Relaxed structures from a DFT study of interstitial Si in CaSi (Cmcm)

They can include metastable forms and reference structures, such as a clean host or a free molecule. Learned potentials proposed many of the starting structures, and made any amorphous part.

A periodic cell (Ca48Si49), relaxed in r2SCAN:
97
Lattice="-9.0873 -10.6957 0 9.0873 -10.6957 0 -9.0873 0 11.703" pbc="T T T"
Ca -0.006 -19.908 0.966
Si -4.601 -16.786 0.966
Si 0.03 -16.786 0.966
Ca -2.286 -14.555 0.966
Ca 2.289 -14.563 0.966
Si -6.826 -11.433 0.966
Si -2.285 -11.408 0.966
Si 2.255 -11.434 0.966
Si 6.802 -11.442 0.966
Ca -4.5 -9.234 0.966
Ca -0.071 -9.234 0.966
Ca 4.522 -9.212 0.966
Si -2.286 -7.334 0.966
Si -4.394 -6.148 0.966
Si -0.177 -6.148 0.966
Ca -2.285 -3.934 0.966
Ca 2.227 -3.867 0.966
Si -2.286 -20.655 2.906
Ca -2.285 -17.52 2.895
Si -4.567 -15.305 2.898
Si -0.004 -15.305 2.898
Ca -9.109 -12.182 2.914
Ca -4.547 -12.171 2.918
Ca -0.024 -12.171 2.918
Ca 4.538 -12.182 2.914
Si -6.828 -9.963 2.915
Si 2.257 -9.963 2.915
Ca -6.784 -6.838 2.917
Ca 2.213 -6.838 2.917
Si -4.546 -4.631 2.946
Si -0.026 -4.631 2.946
Si -2.286 -9.981 3.006
Ca -2.285 -6.873 3.507
Si -4.573 -16.77 4.839
Si 0.002 -16.77 4.839
Ca -2.286 -14.569 4.84
Ca -4.561 -19.914 4.858
Ca -6.834 -14.553 4.851
Si -2.285 -11.52 4.915
Si -11.373 -11.417 4.853
Si -6.833 -11.435 4.86
Si 2.262 -11.435 4.86
Ca -4.568 -9.252 4.899
Ca -0.003 -9.252 4.899
Ca -9.097 -9.218 4.858
Ca -6.824 -3.857 4.851
Ca -2.286 -3.824 4.91
Si -4.622 -6.055 4.956
Si 0.051 -6.055 4.956
Ca -2.285 -17.505 6.716
Ca -6.829 -17.532 6.818
Si -4.573 -15.282 6.77
Ca -9.099 -12.185 6.811
Ca -4.56 -12.185 6.825
Ca -0.011 -12.185 6.825
Si -11.373 -9.975 6.822
Si -6.829 -9.973 6.818
Si -2.285 -9.975 6.813
Si 2.258 -9.973 6.818
Ca -6.829 -6.836 6.818
Si -9.086 -4.587 6.77
Ca -4.56 -1.49 6.811
Si -9.085 -15.282 6.865
Ca -2.285 -6.809 6.92
Si -4.573 -4.587 6.865
Si -4.621 -16.75 8.679
Ca -2.286 -14.519 8.725
Si -11.373 -11.52 8.72
Ca -13.655 -9.252 8.737
Ca -9.091 -9.252 8.737
Si -9.037 -6.055 8.679
Si -9.085 -16.77 8.796
Ca -11.373 -14.569 8.795
Ca -6.824 -14.553 8.784
Si -6.825 -11.435 8.776
Si -2.285 -11.417 8.782
Ca -4.561 -9.218 8.777
Ca -0.01 -9.218 8.777
Si -4.573 -6.074 8.796
Ca -6.834 -3.857 8.784
Si -6.833 -0.739 8.776
Ca -11.373 -6.872 10.128
Si -11.373 -9.981 10.629
Ca -11.373 -17.52 10.74
Ca -6.784 -17.533 10.718
Si -9.091 -15.305 10.737
Si -4.546 -15.327 10.69
Ca -13.634 -12.171 10.718
Ca -9.111 -12.171 10.718
Ca -4.549 -12.182 10.722
Si -15.915 -9.963 10.72
Si -6.83 -9.963 10.72
Si -2.285 -9.959 10.729
Ca -6.875 -6.838 10.718
Si -9.113 -4.631 10.69
Si -4.567 -4.609 10.737
Ca -9.109 -1.487 10.722

A periodic cell (Ca48Si49), relaxed in r2SCAN:
97
Lattice="-9.0873 -10.6957 0 9.0873 -10.6957 0 -9.0873 0 11.703" pbc="T T T"
Si -4.547 -16.814 0.935
Ca 0.009 -9.236 0.943
Ca 4.532 -9.236 0.943
Si 0.001 -6.119 0.936
Ca 0.009 -19.932 0.998
Si 0.001 -16.814 1.006
Ca -2.273 -14.585 0.971
Ca 2.271 -14.596 0.955
Si -6.817 -11.464 0.961
Si 2.27 -11.464 0.98
Si -2.273 -11.425 0.971
Si 6.814 -11.425 0.97
Ca -4.555 -9.236 0.998
Si -4.547 -6.119 1.006
Ca -2.273 -3.89 0.971
Ca 2.271 -3.9 0.986
Si -2.26 -20.659 2.926
Ca -2.247 -17.553 2.928
Si -4.539 -15.386 2.905
Si -0.018 -15.263 2.886
Ca -9.118 -12.237 2.884
Ca -4.516 -12.237 2.884
Ca -0.012 -12.17 2.911
Ca 4.553 -12.17 2.911
Si -2.286 -9.964 2.926
Si 2.271 -9.969 2.906
Ca -2.299 -6.857 2.928
Ca 2.271 -6.873 2.887
Si -0.007 -4.69 2.905
Si -4.528 -4.567 2.886
Si -6.817 -10.063 2.95
Ca -6.816 -6.86 3.055
Si -6.817 -11.786 4.703
Ca -2.305 -14.574 4.838
Ca -2.241 -3.879 4.838
Ca -6.816 -3.765 4.791
Ca -4.528 -19.934 4.867
Si -4.527 -16.851 4.862
Si -0.024 -16.675 4.86
Ca -6.817 -14.719 4.854
Si -11.357 -11.443 4.854
Si -2.277 -11.444 4.855
Si 2.271 -11.41 4.863
Ca -8.985 -9.245 4.941
Ca -4.648 -9.246 4.941
Ca -0.018 -9.238 4.868
Si -0.019 -6.155 4.862
Si -4.522 -5.98 4.86
Ca -6.816 -17.584 6.822
Ca -2.216 -17.545 6.822
Si -9.093 -15.406 6.822
Si -4.541 -15.406 6.822
Si -0.101 -15.183 6.822
Ca -9.239 -12.373 6.822
Ca -4.394 -12.373 6.822
Ca -0.015 -12.152 6.822
Si -6.817 -10.823 6.822
Si -11.325 -9.99 6.822
Si -2.308 -9.99 6.822
Si 2.271 -9.963 6.822
Si -6.816 -8.649 6.822
Ca -2.33 -6.85 6.822
Ca -6.817 -6.151 6.822
Si -4.445 -4.488 6.822
Ca -4.531 -1.456 6.822
Ca -8.985 -9.245 8.703
Ca -4.648 -9.246 8.703
Si -9.106 -16.851 8.782
Si -4.527 -16.851 8.782
Ca -6.817 -14.719 8.79
Ca -11.328 -14.574 8.806
Ca -2.305 -14.574 8.806
Si -11.357 -11.443 8.79
Si -2.277 -11.444 8.789
Ca -13.615 -9.238 8.777
Ca -0.018 -9.238 8.777
Si -9.111 -5.979 8.784
Si -4.522 -5.979 8.784
Si -6.817 -0.715 8.781
Si -6.816 -11.786 8.941
Ca -6.816 -3.765 8.853
Ca -6.816 -6.861 10.589
Ca -11.386 -17.553 10.716
Si -9.094 -15.386 10.739
Si -4.539 -15.386 10.739
Ca -13.621 -12.17 10.733
Si -6.817 -10.063 10.694
Si -15.904 -9.969 10.738
Si -11.347 -9.964 10.718
Si -2.286 -9.964 10.718
Ca -11.335 -6.857 10.716
Ca -9.1 -1.474 10.733
Ca -6.817 -17.569 10.757
Ca -9.118 -12.236 10.76
Ca -4.516 -12.237 10.76
Si -9.105 -4.568 10.758
Si -4.528 -4.567 10.758
